Relaxed structures: Pm-3n Cr3Si(100) on P63/mmc Mg(0001)

7 cells of Cr3Si(100) on 16 of Mg(0001), with [011] along [11-20]; the film is strained by −0.5% and −1.5% in the plane and +0.6% along its normal. The learned potential PET-MAD placed the film on the substrate, for up to three pairs of terminations. DFT then relaxed up to 6 Å on each side of the interface, with the rest of the substrate held and the rest of the film rigid, and the same atoms of each slab alone.

The interface (126 Cr, 80 Mg and 42 Si atoms), relaxed in r2SCAN+rVV10:
248
Lattice="-6.2835 0 0 -3.1418 -21.7667 0 0 0 38.4" pbc="T T F"
Mg -7.854 -20.859 6.818
Mg -4.713 -20.859 6.818
Mg -6.283 -18.139 6.818
Mg -3.142 -18.139 6.818
Mg -7.854 -15.418 6.818
Mg -4.713 -15.418 6.818
Mg -6.283 -12.697 6.818
Mg -3.142 -12.697 6.818
Mg -4.713 -9.976 6.818
Mg -1.571 -9.976 6.818
Mg -6.283 -7.255 6.818
Mg -3.142 -7.255 6.818
Mg -4.713 -4.534 6.818
Mg -1.571 -4.534 6.818
Mg -6.283 -1.814 6.818
Mg -3.142 -1.814 6.818
Mg -6.282 -19.954 9.434
Mg -3.14 -19.954 9.434
Mg -7.853 -17.233 9.434
Mg -4.711 -17.233 9.434
Mg -6.282 -14.512 9.434
Mg -3.14 -14.512 9.434
Mg -7.853 -11.791 9.434
Mg -4.711 -11.791 9.434
Mg -6.282 -9.07 9.434
Mg -3.14 -9.07 9.434
Mg -4.711 -6.35 9.434
Mg -1.57 -6.35 9.434
Mg -6.282 -3.629 9.434
Mg -3.14 -3.629 9.434
Mg -4.711 -0.908 9.434
Mg -1.57 -0.908 9.434
Mg -7.854 -20.86 12.031
Mg -4.713 -20.86 12.031
Mg -6.284 -18.139 12.031
Mg -3.142 -18.139 12.031
Mg -7.854 -15.418 12.031
Mg -4.713 -15.418 12.031
Mg -6.284 -12.697 12.031
Mg -3.142 -12.697 12.031
Mg -4.713 -9.976 12.031
Mg -1.571 -9.976 12.031
Mg -6.284 -7.256 12.031
Mg -3.142 -7.256 12.031
Mg -4.713 -4.535 12.031
Mg -1.571 -4.535 12.031
Mg -6.284 -1.814 12.031
Mg -3.142 -1.814 12.031
Mg -3.168 -14.492 14.548
Mg -7.878 -11.793 14.549
Mg -4.729 -11.8 14.483
Mg -4.756 -6.403 14.509
Mg -3.138 -19.891 14.644
Mg -7.817 -17.229 14.628
Mg -4.613 -17.168 14.617
Mg -6.256 -14.526 14.645
Mg -6.322 -9.1 14.561
Mg -3.157 -9.11 14.552
Mg -3.174 -3.681 14.637
Mg -6.227 -19.931 14.685
Mg -1.56 -6.331 14.691
Mg -6.37 -3.574 14.719
Mg -4.642 -0.951 14.657
Mg -1.447 -0.809 14.651
Mg -7.914 -20.879 17.047
Mg -8.003 -15.287 17.027
Mg -3.172 -12.637 17.027
Mg -6.319 -12.501 16.973
Mg -4.812 -10.069 17.039
Mg -3.237 -7.414 16.991
Mg -4.802 -4.814 17.007
Mg -2.676 -1.978 17.041
Mg -6.088 -17.912 17.055
Mg -1.687 -10.056 17.165
Mg -6.288 -7.52 17.203
Mg -2.888 -18.078 17.44
Mg -4.887 -20.711 17.636
Mg -5.006 -14.984 17.633
Mg -1.719 -4.882 17.638
Mg -5.694 -2.081 17.646
Si -6.842 -19.256 19.435
Si -3.68 -3.644 19.426
Cr -2.852 -13.874 19.522
Si -6.831 -13.045 19.523
Cr -4.53 -12.206 19.456
Cr -6.042 -10.68 19.525
Si -3.641 -9.892 19.486
Cr -4.425 -6.007 19.514
Cr -7.617 -21.585 19.618
Cr -9.14 -20.038 19.558
Cr -4.55 -18.448 19.576
Cr -6.036 -16.9 19.608
Si -3.647 -16.179 19.551
Cr -7.6 -15.36 19.641
Cr -7.584 -9.025 19.601
Cr -2.805 -7.566 19.612
Si -6.797 -6.693 19.607
Cr -5.976 -4.422 19.562
Cr -1.377 -2.839 19.582
Cr -2.889 -1.311 19.626
Si -0.546 -0.549 19.56
Cr -5.266 -20.773 20.531
Cr -8.372 -17.696 20.511
Cr -5.237 -14.583 20.513
Cr -2.098 -11.454 20.46
Cr -5.223 -8.327 20.463
Cr -2.121 -5.192 20.524
Cr -5.24 -2.114 20.527
Cr -7.606 -20.001 21.737
Si -3.675 -19.226 21.727
Cr -6.038 -18.457 21.737
Cr -7.606 -13.791 21.747
Si -3.671 -12.998 21.673
Cr -6.023 -12.226 21.716
Cr -4.457 -10.672 21.706
Si -6.806 -9.895 21.73
Cr -2.878 -9.111 21.737
Si -3.675 -6.776 21.737
Cr -4.449 -4.438 21.724
Si -0.529 -3.668 21.732
Cr -2.89 -2.889 21.736
Cr -9.178 -21.547 21.767
Cr -4.466 -16.909 21.759
Si -6.816 -16.124 21.784
Cr -2.893 -15.339 21.757
Cr -1.309 -7.555 21.771
Cr -6.009 -5.983 21.766
Cr -1.319 -1.343 21.769
Si -3.679 -0.561 21.786
Cr -2.104 -11.452 22.749
Cr -5.244 -20.772 22.791
Cr -8.394 -17.677 22.785
Cr -5.235 -14.55 22.772
Cr -5.238 -8.337 22.762
Cr -2.097 -5.223 22.784
Cr -5.248 -2.121 22.789
Cr -7.602 -21.554 23.993
Cr -2.892 -19.991 23.98
Si -6.817 -19.221 23.971
Cr -4.458 -18.452 23.979
Cr -6.03 -16.887 23.99
Si -3.674 -16.111 23.977
Cr -7.6 -15.335 23.988
Cr -2.895 -13.769 23.965
Si -6.815 -12.998 23.962
Cr -4.451 -12.231 23.959
Cr -6.028 -10.668 23.968
Si -3.67 -9.894 23.958
Cr -7.593 -9.124 23.974
Cr -2.888 -7.554 23.98
Si -6.809 -6.785 23.979
Cr -4.451 -6.008 23.98
Cr -6.028 -4.444 23.978
Si -3.671 -3.672 23.967
Cr -1.313 -2.905 23.979
Cr -2.888 -1.337 23.993
Si -0.532 -0.564 23.983
Cr -5.244 -20.776 25.102
Cr -8.385 -17.667 25.102
Cr -5.244 -14.557 25.102
Cr -2.102 -11.447 25.102
Cr -5.244 -8.338 25.102
Cr -2.102 -5.228 25.102
Cr -5.244 -2.119 25.102
Cr -9.171 -21.555 26.225
Cr -7.598 -19.994 26.223
Si -3.672 -19.221 26.224
Cr -6.029 -18.446 26.225
Cr -4.456 -16.885 26.223
Si -6.814 -16.111 26.224
Cr -2.887 -15.336 26.225
Cr -7.598 -13.775 26.223
Si -3.672 -13.002 26.224
Cr -6.029 -12.227 26.225
Cr -4.456 -10.666 26.223
Si -6.813 -9.892 26.224
Cr -2.887 -9.117 26.225
Cr -1.314 -7.556 26.223
Si -3.672 -6.782 26.224
Cr -6.029 -6.008 26.225
Cr -4.456 -4.447 26.223
Si -0.53 -3.673 26.224
Cr -2.887 -2.898 26.225
Cr -1.314 -1.337 26.223
Si -3.672 -0.563 26.224
Cr -5.242 -20.777 27.296
Cr -8.383 -17.667 27.296
Cr -5.242 -14.558 27.296
Cr -2.1 -11.448 27.296
Cr -5.242 -8.339 27.296
Cr -2.1 -5.229 27.296
Cr -5.242 -2.12 27.296
Si -6.812 -19.22 28.429
Si -3.67 -16.111 28.429
Si -6.812 -13.001 28.429
Si -3.67 -9.892 28.429
Si -6.812 -6.782 28.429
Si -3.67 -3.673 28.429
Si -0.528 -0.563 28.429
Cr -7.594 -21.559 28.469
Cr -2.89 -19.992 28.467
Cr -4.452 -18.45 28.469
Cr -6.031 -16.883 28.467
Cr -7.594 -15.34 28.469
Cr -2.89 -13.773 28.467
Cr -4.452 -12.23 28.469
Cr -6.031 -10.664 28.467
Cr -7.594 -9.121 28.469
Cr -2.89 -7.554 28.467
Cr -4.452 -6.011 28.469
Cr -6.031 -4.444 28.467
Cr -1.311 -2.902 28.469
Cr -2.89 -1.335 28.467
Cr -5.242 -20.776 29.621
Cr -8.384 -17.667 29.621
Cr -5.242 -14.557 29.621
Cr -2.1 -11.448 29.621
Cr -5.242 -8.338 29.621
Cr -2.1 -5.229 29.621
Cr -5.242 -2.119 29.621
Cr -9.235 -21.622 30.684
Cr -7.535 -19.929 30.681
Cr -6.094 -18.512 30.684
Cr -4.393 -16.819 30.681
Cr -2.952 -15.402 30.684
Cr -7.535 -13.71 30.681
Cr -6.094 -12.293 30.684
Cr -4.393 -10.6 30.681
Cr -2.952 -9.183 30.684
Cr -1.251 -7.491 30.681
Cr -6.094 -6.074 30.684
Cr -4.393 -4.381 30.681
Cr -2.952 -2.964 30.684
Cr -1.251 -1.272 30.681
Si -3.671 -19.219 30.753
Si -6.813 -16.109 30.753
Si -3.671 -13 30.753
Si -6.813 -9.89 30.753
Si -3.671 -6.781 30.753
Si -0.529 -3.671 30.753
Si -3.671 -0.562 30.753
Cr -5.242 -20.775 31.641
Cr -8.384 -17.665 31.641
Cr -5.242 -14.556 31.641
Cr -2.1 -11.446 31.641
Cr -5.242 -8.337 31.641
Cr -2.1 -5.227 31.641
Cr -5.242 -2.118 31.641

The strained slab of Pm-3n Cr3Si(100) alone (126 Cr and 42 Si atoms), relaxed in r2SCAN+rVV10:
168
Lattice="-6.2835 0 0 -3.1418 -21.7667 0 0 0 25.6" pbc="T T F"
Si -6.815 -19.219 6.643
Si -3.673 -16.109 6.643
Si -6.815 -13 6.643
Si -3.673 -9.89 6.643
Si -6.815 -6.78 6.644
Si -3.673 -3.671 6.643
Si -0.531 -0.561 6.644
Cr -7.607 -21.548 6.907
Cr -9.164 -19.999 6.907
Cr -4.465 -18.439 6.907
Cr -6.022 -16.889 6.907
Cr -7.607 -15.329 6.907
Cr -2.881 -13.78 6.907
Cr -4.465 -12.22 6.907
Cr -6.022 -10.67 6.907
Cr -1.324 -9.11 6.907
Cr -2.881 -7.561 6.907
Cr -4.465 -6 6.907
Cr -6.022 -4.451 6.907
Cr -1.324 -2.891 6.907
Cr -2.881 -1.341 6.907
Cr -5.244 -20.773 7.731
Cr -8.386 -17.664 7.731
Cr -5.244 -14.554 7.731
Cr -2.102 -11.445 7.731
Cr -5.244 -8.335 7.731
Cr -2.102 -5.226 7.731
Cr -5.244 -2.116 7.731
Cr -9.181 -21.561 8.988
Cr -7.59 -19.985 8.988
Si -3.673 -19.219 9.031
Cr -6.04 -18.452 8.988
Cr -4.448 -16.876 8.988
Si -6.815 -16.109 9.031
Cr -2.898 -15.342 8.988
Cr -7.59 -13.766 8.988
Si -3.673 -12.999 9.031
Cr -6.04 -12.233 8.988
Cr -4.448 -10.657 8.988
Si -6.815 -9.89 9.031
Cr -2.898 -9.123 8.988
Cr -1.306 -7.547 8.988
Si -3.673 -6.78 9.031
Cr -6.04 -6.013 8.988
Cr -4.448 -4.438 8.988
Si -0.531 -3.671 9.031
Cr -2.898 -2.904 8.988
Cr -1.306 -1.328 8.988
Si -3.673 -0.561 9.031
Cr -5.244 -20.773 10.045
Cr -8.386 -17.664 10.045
Cr -5.244 -14.554 10.045
Cr -2.102 -11.445 10.045
Cr -5.244 -8.335 10.045
Cr -2.102 -5.226 10.045
Cr -5.244 -2.116 10.045
Cr -7.599 -21.554 11.246
Cr -2.888 -19.992 11.246
Si -6.815 -19.218 11.219
Cr -4.457 -18.444 11.246
Cr -6.03 -16.883 11.246
Si -3.673 -16.108 11.219
Cr -7.599 -15.335 11.246
Cr -2.888 -13.773 11.246
Si -6.815 -12.999 11.219
Cr -4.458 -12.225 11.246
Cr -6.03 -10.664 11.246
Si -3.673 -9.889 11.219
Cr -1.316 -9.116 11.246
Cr -2.888 -7.554 11.246
Si -6.815 -6.78 11.219
Cr -4.457 -6.006 11.246
Cr -6.03 -4.445 11.246
Si -3.673 -3.67 11.219
Cr -1.316 -2.897 11.246
Cr -2.888 -1.335 11.246
Si -0.531 -0.561 11.219
Cr -5.244 -20.774 12.358
Cr -8.386 -17.664 12.358
Cr -5.244 -14.555 12.358
Cr -2.103 -11.445 12.358
Cr -5.244 -8.335 12.358
Cr -2.103 -5.226 12.358
Cr -5.244 -2.116 12.358
Cr -9.171 -21.553 13.482
Cr -7.598 -19.992 13.479
Si -3.672 -19.218 13.48
Cr -6.03 -18.443 13.482
Cr -4.457 -16.882 13.479
Si -6.814 -16.109 13.48
Cr -2.888 -15.334 13.482
Cr -7.598 -13.773 13.479
Si -3.672 -12.999 13.48
Cr -6.03 -12.224 13.482
Cr -4.457 -10.663 13.479
Si -6.814 -9.889 13.48
Cr -2.888 -9.115 13.482
Cr -1.315 -7.554 13.479
Si -3.672 -6.78 13.48
Cr -6.03 -6.005 13.482
Cr -4.457 -4.444 13.479
Si -0.531 -3.671 13.48
Cr -2.888 -2.896 13.482
Cr -1.315 -1.335 13.479
Si -3.672 -0.561 13.48
Cr -5.242 -20.774 14.553
Cr -8.384 -17.665 14.553
Cr -5.242 -14.555 14.553
Cr -2.101 -11.446 14.553
Cr -5.242 -8.336 14.553
Cr -2.101 -5.227 14.553
Cr -5.242 -2.117 14.553
Cr -7.595 -21.557 15.726
Cr -2.89 -19.99 15.724
Si -6.813 -19.218 15.686
Cr -4.453 -18.447 15.726
Cr -6.032 -16.88 15.724
Si -3.671 -16.108 15.686
Cr -7.595 -15.338 15.726
Cr -2.89 -13.771 15.724
Si -6.813 -12.999 15.686
Cr -4.453 -12.228 15.726
Cr -6.032 -10.661 15.724
Si -3.671 -9.889 15.686
Cr -7.595 -9.118 15.726
Cr -2.89 -7.551 15.724
Si -6.813 -6.78 15.686
Cr -4.453 -6.009 15.726
Cr -6.032 -4.442 15.724
Si -3.671 -3.67 15.686
Cr -1.311 -2.899 15.726
Cr -2.89 -1.332 15.724
Si -0.529 -0.561 15.686
Cr -5.243 -20.774 16.878
Cr -8.385 -17.664 16.878
Cr -5.243 -14.555 16.878
Cr -2.101 -11.445 16.878
Cr -5.243 -8.336 16.878
Cr -2.101 -5.226 16.878
Cr -5.243 -2.117 16.878
Cr -9.236 -21.619 17.941
Cr -7.536 -19.927 17.938
Cr -6.095 -18.509 17.941
Cr -4.394 -16.817 17.938
Cr -2.953 -15.4 17.941
Cr -7.536 -13.707 17.938
Cr -6.095 -12.29 17.941
Cr -4.394 -10.598 17.938
Cr -2.953 -9.181 17.941
Cr -1.252 -7.488 17.938
Cr -6.095 -6.071 17.941
Cr -4.394 -4.379 17.938
Cr -2.953 -2.962 17.941
Cr -1.252 -1.269 17.938
Si -3.672 -19.217 18.009
Si -6.814 -16.107 18.009
Si -3.672 -12.997 18.009
Si -6.814 -9.888 18.009
Si -3.672 -6.778 18.009
Si -0.53 -3.669 18.009
Si -3.672 -0.559 18.009
Cr -5.243 -20.772 18.898
Cr -8.385 -17.663 18.898
Cr -5.243 -14.553 18.898
Cr -2.101 -11.444 18.898
Cr -5.243 -8.334 18.898
Cr -2.101 -5.225 18.898
Cr -5.243 -2.115 18.898

The interface (126 Cr, 80 Mg and 42 Si atoms), relaxed in r2SCAN+rVV10:
248
Lattice="-6.2835 0 0 -3.1418 -21.7667 0 0 0 38.4" pbc="T T F"
Mg -7.854 -20.859 7.014
Mg -4.713 -20.859 7.014
Mg -6.283 -18.139 7.014
Mg -3.142 -18.139 7.014
Mg -7.854 -15.418 7.014
Mg -4.713 -15.418 7.014
Mg -6.283 -12.697 7.014
Mg -3.142 -12.697 7.014
Mg -4.713 -9.976 7.014
Mg -1.571 -9.976 7.014
Mg -6.283 -7.255 7.014
Mg -3.142 -7.255 7.014
Mg -4.713 -4.534 7.014
Mg -1.571 -4.534 7.014
Mg -6.283 -1.814 7.014
Mg -3.142 -1.814 7.014
Mg -6.282 -19.954 9.63
Mg -3.14 -19.954 9.63
Mg -7.853 -17.233 9.63
Mg -4.711 -17.233 9.63
Mg -6.282 -14.512 9.63
Mg -3.14 -14.512 9.63
Mg -7.853 -11.791 9.63
Mg -4.711 -11.791 9.63
Mg -6.282 -9.07 9.63
Mg -3.14 -9.07 9.63
Mg -4.711 -6.35 9.63
Mg -1.57 -6.35 9.63
Mg -6.282 -3.629 9.63
Mg -3.14 -3.629 9.63
Mg -4.711 -0.908 9.63
Mg -1.57 -0.908 9.63
Mg -7.854 -20.86 12.227
Mg -4.713 -20.86 12.227
Mg -6.284 -18.139 12.227
Mg -3.142 -18.139 12.227
Mg -7.854 -15.418 12.227
Mg -4.713 -15.418 12.227
Mg -6.284 -12.697 12.227
Mg -3.142 -12.697 12.227
Mg -4.713 -9.976 12.227
Mg -1.571 -9.976 12.227
Mg -6.284 -7.256 12.227
Mg -3.142 -7.256 12.227
Mg -4.713 -4.535 12.227
Mg -1.571 -4.535 12.227
Mg -6.284 -1.814 12.227
Mg -3.142 -1.814 12.227
Mg -3.426 -19.764 14.523
Mg -4.659 -1.072 14.599
Mg -6.349 -20.072 14.709
Mg -8.001 -17.346 14.789
Mg -6.223 -14.552 14.77
Mg -7.893 -11.806 14.834
Mg -6.151 -9.012 14.809
Mg -6.177 -3.59 14.819
Mg -4.698 -6.265 14.877
Mg -1.527 -6.278 14.884
Mg -2.959 -3.591 14.865
Mg -1.468 -0.83 14.88
Mg -3.071 -14.526 14.992
Mg -2.981 -8.987 14.97
Mg -4.943 -17.239 15.104
Mg -4.785 -11.739 15.066
Mg -8.428 -20.933 16.527
Mg -3.434 -1.059 17.34
Mg -6.782 -18.886 17.422
Mg -7.276 -16.09 17.362
Mg -7.299 -10.316 17.426
Mg -3.282 -18.275 17.497
Mg -6.495 -13.277 17.48
Mg -3.282 -12.604 17.54
Mg -6.388 -7.399 17.511
Mg -3.324 -6.721 17.476
Mg -1.145 -4.455 17.528
Mg -4.268 -3.789 17.49
Mg -4.381 -15.473 17.609
Mg -4.309 -9.601 17.563
Mg -6.332 -1.637 17.55
Mg -4.713 -20.835 17.715
Cr -8.417 -20.92 19.144
Cr -5.304 -17.749 19.225
Cr -2.214 -14.614 19.225
Cr -5.322 -11.566 19.229
Cr -2.172 -8.51 19.209
Cr -5.31 -5.445 19.243
Cr -2.131 -2.325 19.221
Cr -4.514 -13.879 20.042
Cr -6.11 -9.291 20.006
Cr -4.519 -7.692 20.028
Cr -6.107 -3.095 20.015
Si -6.85 -19.375 20.096
Cr -7.671 -17.054 20.1
Si -3.71 -16.247 20.096
Cr -6.093 -15.47 20.063
Si -6.867 -13.141 20.129
Si -3.746 -10.034 20.127
Si -6.894 -6.954 20.116
Si -3.75 -3.838 20.121
Cr -4.511 -1.498 20.065
Si -0.584 -0.702 20.072
Cr -6.069 -21.695 20.156
Cr -4.511 -20.128 20.247
Cr -2.921 -18.587 20.226
Cr -7.711 -10.845 20.212
Cr -2.914 -6.134 20.222
Cr -2.912 -12.331 20.279
Cr -1.422 -4.643 20.276
Cr -8.436 -20.927 21.274
Cr -5.303 -17.798 21.291
Cr -2.163 -14.696 21.288
Cr -5.31 -11.585 21.302
Cr -2.171 -8.49 21.286
Cr -5.31 -5.393 21.303
Cr -2.161 -2.271 21.278
Cr -4.516 -21.705 22.401
Cr -6.088 -20.145 22.412
Si -3.725 -19.366 22.439
Cr -7.653 -18.589 22.405
Cr -2.944 -17.03 22.404
Si -6.877 -16.251 22.379
Cr -4.523 -15.478 22.391
Cr -6.088 -13.926 22.4
Si -3.746 -13.157 22.419
Cr -7.662 -12.372 22.435
Cr -2.955 -10.812 22.433
Si -6.878 -10.031 22.397
Cr -4.53 -9.261 22.398
Cr -6.091 -7.712 22.394
Si -3.741 -6.942 22.402
Cr -1.379 -6.161 22.432
Cr -2.953 -4.598 22.433
Si -0.584 -3.812 22.413
Cr -4.524 -3.044 22.392
Cr -6.087 -1.488 22.378
Si -3.734 -0.717 22.386
Cr -8.442 -20.93 23.555
Cr -5.308 -17.807 23.567
Cr -2.162 -14.707 23.57
Cr -5.308 -11.591 23.573
Cr -2.166 -8.486 23.57
Cr -5.306 -5.378 23.573
Cr -2.165 -2.264 23.566
Cr -6.092 -21.704 24.664
Cr -4.519 -20.143 24.662
Si -6.877 -19.369 24.663
Cr -2.95 -18.594 24.664
Cr -7.661 -17.033 24.662
Si -3.735 -16.259 24.663
Cr -6.092 -15.484 24.664
Cr -4.519 -13.924 24.662
Si -6.877 -13.15 24.663
Cr -2.951 -12.375 24.664
Cr -7.661 -10.814 24.662
Si -3.735 -10.04 24.663
Cr -6.092 -9.265 24.664
Cr -4.519 -7.704 24.662
Si -6.877 -6.931 24.663
Cr -2.95 -6.156 24.664
Cr -1.377 -4.595 24.662
Si -3.735 -3.821 24.663
Cr -6.092 -3.046 24.664
Cr -4.519 -1.485 24.662
Si -0.593 -0.711 24.663
Cr -8.448 -20.923 25.785
Cr -5.306 -17.813 25.785
Cr -2.164 -14.704 25.785
Cr -5.306 -11.594 25.785
Cr -2.164 -8.485 25.785
Cr -5.306 -5.375 25.785
Cr -2.164 -2.265 25.785
Cr -4.527 -21.697 26.894
Cr -6.085 -20.149 26.894
Si -3.735 -19.367 26.896
Cr -7.668 -18.587 26.894
Cr -2.943 -17.039 26.894
Si -6.876 -16.258 26.896
Cr -4.527 -15.477 26.894
Cr -6.085 -13.93 26.894
Si -3.735 -13.149 26.896
Cr -7.668 -12.368 26.894
Cr -2.943 -10.82 26.894
Si -6.876 -10.039 26.896
Cr -4.527 -9.258 26.894
Cr -6.085 -7.711 26.894
Si -3.735 -6.929 26.896
Cr -1.385 -6.149 26.894
Cr -2.943 -4.601 26.894
Si -0.593 -3.82 26.896
Cr -4.527 -3.039 26.894
Cr -6.085 -1.492 26.894
Si -3.735 -0.71 26.896
Cr -8.448 -20.923 28.047
Cr -5.306 -17.813 28.047
Cr -2.164 -14.704 28.047
Cr -5.306 -11.594 28.047
Cr -2.164 -8.485 28.047
Cr -5.306 -5.375 28.047
Cr -2.164 -2.266 28.047
Cr -6.11 -21.719 29.134
Cr -4.502 -20.125 29.132
Si -6.877 -19.367 29.084
Cr -2.968 -18.61 29.134
Cr -7.643 -17.015 29.132
Si -3.735 -16.257 29.084
Cr -6.11 -15.5 29.134
Cr -4.502 -13.906 29.132
Si -6.877 -13.148 29.084
Cr -2.968 -12.391 29.134
Cr -7.643 -10.796 29.132
Si -3.735 -10.038 29.084
Cr -6.11 -9.281 29.134
Cr -4.502 -7.687 29.132
Si -6.877 -6.929 29.084
Cr -2.968 -6.172 29.134
Cr -1.36 -4.577 29.132
Si -3.735 -3.819 29.084
Cr -6.11 -3.062 29.134
Cr -4.502 -1.468 29.132
Si -0.593 -0.71 29.084
Cr -8.446 -20.922 30.413
Cr -5.304 -17.812 30.413
Cr -2.162 -14.702 30.413
Cr -5.304 -11.593 30.413
Cr -2.162 -8.483 30.413
Cr -5.304 -5.374 30.413
Cr -2.162 -2.264 30.413
Cr -4.564 -21.668 31.192
Cr -6.048 -20.184 31.189
Cr -7.706 -18.558 31.192
Cr -2.907 -17.075 31.189
Cr -4.564 -15.449 31.192
Cr -6.048 -13.965 31.189
Cr -7.706 -12.339 31.192
Cr -2.907 -10.856 31.189
Cr -4.564 -9.23 31.192
Cr -6.048 -7.746 31.189
Cr -1.423 -6.12 31.192
Cr -2.907 -4.637 31.189
Cr -4.564 -3.011 31.192
Cr -6.048 -1.527 31.189
Si -3.736 -19.368 31.435
Si -6.878 -16.259 31.435
Si -3.736 -13.149 31.435
Si -6.878 -10.04 31.435
Si -3.736 -6.93 31.435
Si -0.594 -3.821 31.435
Si -3.736 -0.711 31.435

The strained slab of Pm-3n Cr3Si(100) alone (126 Cr and 42 Si atoms), relaxed in r2SCAN+rVV10:
168
Lattice="-6.2835 0 0 -3.1418 -21.7667 0 0 0 25.6" pbc="T T F"
Cr -8.422 -20.947 6.664
Cr -5.343 -17.774 6.667
Cr -2.129 -14.738 6.666
Cr -5.349 -11.548 6.667
Cr -2.108 -8.539 6.665
Cr -5.348 -5.33 6.665
Cr -2.149 -2.277 6.671
Si -6.878 -19.367 7.529
Si -3.736 -16.255 7.533
Si -6.878 -13.147 7.531
Si -3.736 -10.036 7.534
Si -6.878 -6.926 7.53
Si -3.737 -3.819 7.533
Si -0.595 -0.704 7.532
Cr -6.102 -21.717 7.7
Cr -4.513 -20.125 7.699
Cr -2.96 -18.603 7.7
Cr -7.652 -17.016 7.703
Cr -6.103 -15.497 7.702
Cr -4.513 -13.907 7.698
Cr -2.96 -12.384 7.698
Cr -7.651 -10.797 7.702
Cr -6.103 -9.277 7.703
Cr -4.513 -7.69 7.699
Cr -2.957 -6.164 7.699
Cr -1.371 -4.577 7.704
Cr -6.106 -3.055 7.699
Cr -4.51 -1.469 7.7
Cr -8.448 -20.92 8.736
Cr -5.306 -17.811 8.739
Cr -2.166 -14.701 8.738
Cr -5.305 -11.592 8.74
Cr -2.166 -8.482 8.738
Cr -5.306 -5.372 8.737
Cr -2.165 -2.263 8.743
Cr -4.513 -21.707 9.868
Cr -6.1 -20.132 9.867
Si -3.735 -19.366 9.914
Cr -7.654 -18.598 9.867
Cr -2.96 -17.024 9.868
Si -6.877 -16.255 9.919
Cr -4.512 -15.488 9.868
Cr -6.101 -13.914 9.867
Si -3.735 -13.146 9.913
Cr -7.654 -12.379 9.868
Cr -2.959 -10.805 9.868
Si -6.878 -10.036 9.92
Cr -4.512 -9.268 9.868
Cr -6.101 -7.694 9.867
Si -3.736 -6.926 9.912
Cr -1.371 -6.16 9.867
Cr -2.959 -4.586 9.868
Si -0.593 -3.819 9.918
Cr -4.512 -3.049 9.868
Cr -6.102 -1.476 9.868
Si -3.737 -0.705 9.917
Cr -8.449 -20.919 11.047
Cr -5.305 -17.812 11.047
Cr -2.167 -14.7 11.047
Cr -5.305 -11.593 11.047
Cr -2.167 -8.48 11.047
Cr -5.305 -5.374 11.047
Cr -2.166 -2.262 11.048
Cr -6.093 -21.701 12.143
Cr -4.52 -20.14 12.141
Si -6.878 -19.366 12.142
Cr -2.951 -18.591 12.143
Cr -7.662 -17.03 12.141
Si -3.736 -16.256 12.142
Cr -6.093 -15.482 12.143
Cr -4.52 -13.921 12.141
Si -6.878 -13.147 12.142
Cr -2.951 -12.372 12.143
Cr -7.662 -10.811 12.141
Si -3.736 -10.037 12.142
Cr -6.093 -9.263 12.143
Cr -4.52 -7.702 12.141
Si -6.878 -6.928 12.142
Cr -2.951 -6.153 12.143
Cr -1.378 -4.592 12.141
Si -3.736 -3.818 12.142
Cr -6.093 -3.043 12.143
Cr -4.52 -1.482 12.141
Si -0.594 -0.709 12.142
Cr -8.449 -20.92 13.264
Cr -5.307 -17.81 13.264
Cr -2.165 -14.701 13.264
Cr -5.307 -11.591 13.264
Cr -2.165 -8.482 13.264
Cr -5.307 -5.372 13.264
Cr -2.165 -2.263 13.264
Cr -4.527 -21.694 14.373
Cr -6.086 -20.146 14.373
Si -3.736 -19.365 14.375
Cr -7.669 -18.584 14.373
Cr -2.944 -17.036 14.373
Si -6.877 -16.255 14.375
Cr -4.527 -15.475 14.373
Cr -6.085 -13.927 14.373
Si -3.736 -13.146 14.375
Cr -7.669 -12.365 14.373
Cr -2.944 -10.817 14.373
Si -6.877 -10.036 14.375
Cr -4.527 -9.255 14.373
Cr -6.085 -7.708 14.373
Si -3.736 -6.926 14.375
Cr -1.386 -6.146 14.373
Cr -2.944 -4.598 14.373
Si -0.594 -3.817 14.375
Cr -4.527 -3.036 14.373
Cr -6.086 -1.489 14.373
Si -3.736 -0.707 14.375
Cr -8.449 -20.92 15.525
Cr -5.307 -17.811 15.525
Cr -2.165 -14.701 15.525
Cr -5.307 -11.591 15.525
Cr -2.165 -8.482 15.525
Cr -5.307 -5.372 15.525
Cr -2.165 -2.263 15.525
Cr -6.111 -21.716 16.612
Cr -4.503 -20.122 16.611
Si -6.878 -19.364 16.563
Cr -2.969 -18.607 16.612
Cr -7.644 -17.012 16.611
Si -3.736 -16.255 16.563
Cr -6.111 -15.497 16.612
Cr -4.503 -13.903 16.611
Si -6.878 -13.145 16.563
Cr -2.969 -12.388 16.612
Cr -7.644 -10.793 16.611
Si -3.736 -10.036 16.563
Cr -6.111 -9.278 16.612
Cr -4.503 -7.684 16.611
Si -6.878 -6.926 16.563
Cr -2.969 -6.169 16.612
Cr -1.361 -4.574 16.611
Si -3.736 -3.816 16.563
Cr -6.111 -3.059 16.612
Cr -4.503 -1.465 16.611
Si -0.594 -0.707 16.563
Cr -8.447 -20.919 17.892
Cr -5.305 -17.809 17.892
Cr -2.163 -14.7 17.892
Cr -5.305 -11.59 17.892
Cr -2.163 -8.48 17.892
Cr -5.305 -5.371 17.892
Cr -2.163 -2.261 17.892
Cr -4.565 -21.665 18.67
Cr -6.049 -20.181 18.668
Cr -7.707 -18.555 18.67
Cr -2.908 -17.072 18.668
Cr -4.565 -15.446 18.67
Cr -6.049 -13.962 18.668
Cr -7.707 -12.336 18.67
Cr -2.908 -10.853 18.668
Cr -4.565 -9.227 18.67
Cr -6.049 -7.743 18.668
Cr -1.423 -6.117 18.67
Cr -2.908 -4.634 18.668
Cr -4.565 -3.008 18.67
Cr -6.049 -1.524 18.668
Si -3.737 -19.366 18.914
Si -6.879 -16.256 18.914
Si -3.737 -13.146 18.914
Si -6.879 -10.037 18.914
Si -3.737 -6.927 18.914
Si -0.595 -3.818 18.914
Si -3.737 -0.708 18.914
